Relaxed structures: In0.1875Al0.125Ga0.6875As/GaAs0.3125P0.6875 on GaAs(001)

Each layer is strained to the substrate's lattice, and an alloy is one quasirandom cell.

A superlattice of the two layers (Al2As33Ga41In5P15), relaxed in r2SCAN:
96
Lattice="7.9917 0 0 0 7.9917 0 0 0 33.5333" pbc="T T T"
In 0.001 0.003 0.802
In 3.994 0.048 0.765
Ga 4.006 3.953 0.772
Ga 7.981 3.992 0.778
As 1.986 3.984 2.194
As 6.005 3.984 2.213
As 2.008 0.005 2.407
As 5.983 0.005 2.406
Ga 6.013 2.047 3.715
Ga 1.977 2.052 3.709
Ga 1.988 5.935 3.692
Ga 6.001 5.939 3.699
As 3.994 2.101 5.073
As 3.994 5.889 5.07
As 0 5.981 5.138
As 0.001 2.005 5.16
Ga 0.001 3.999 6.561
Ga 3.996 3.996 6.567
Al 0.001 7.983 6.58
In 3.993 7.99 6.58
As 1.997 3.987 7.968
As 5.996 3.995 7.967
As 1.898 7.987 8.106
As 6.089 7.989 8.103
Al 1.982 2.039 9.44
Ga 6.011 2.047 9.442
Ga 1.983 5.936 9.436
Ga 6.01 5.941 9.44
As 3.994 2.087 10.822
As 3.995 5.907 10.822
As 0.005 2.108 10.858
As 0.002 5.885 10.858
Ga 3.995 3.998 12.334
In 3.999 0 12.357
In 7.99 0 12.358
Ga 0.002 3.996 12.378
As 2.008 3.998 13.792
As 5.985 3.999 13.778
As 1.998 -0.001 13.977
As 5.995 7.99 13.98
Ga 2.001 2.043 15.283
Ga 5.991 2.053 15.271
Ga 1.997 5.95 15.289
Ga 5.995 5.939 15.279
As 4.002 2.036 16.683
As 7.986 2.038 16.679
As 4.002 5.956 16.685
As 7.986 5.956 16.7
Ga 4.039 0.001 18.036
Ga 7.949 0.012 18.051
Ga 3.999 3.996 18.133
Ga 7.99 3.985 18.146
As 2.007 0.009 19.411
P 5.985 0.01 19.394
P 2.007 3.986 19.448
P 5.986 3.988 19.446
Ga 5.99 6.008 20.711
Ga 2.046 2.037 20.803
Ga 5.949 1.986 20.751
Ga 2.002 5.954 20.764
P 4.013 1.996 22.139
As 7.978 1.993 22.132
As 4.013 5.998 22.139
As 7.975 6.001 22.133
Ga 4 0.045 23.509
Ga 7.989 0.004 23.545
Ga 4.05 3.952 23.489
Ga 7.936 3.994 23.515
P 2.005 0.009 24.837
P 5.988 0.009 24.84
As 2.002 3.991 24.848
P 5.988 3.989 24.854
Ga 5.987 5.999 26.148
Ga 1.997 1.947 26.201
Ga 5.995 1.995 26.162
Ga 2.004 6.048 26.19
P 4.009 1.985 27.481
P 7.978 1.984 27.485
P 4.01 6.01 27.478
P 7.977 6.01 27.482
Ga 4.049 0.001 28.8
Ga 7.937 0.007 28.813
Ga 3.998 3.998 28.762
Ga 7.989 3.991 28.775
P 2.006 3.991 30.072
P 5.985 3.994 30.074
As 2.007 0.009 30.159
P 5.983 0.008 30.173
Ga 5.946 2.046 31.449
Ga 2.003 5.914 31.448
Ga 5.987 5.955 31.418
Ga 2.045 2.084 31.483
P 4.004 2.105 32.827
As 7.983 2.091 32.815
As 4.003 5.896 32.838
As 7.983 5.902 32.82
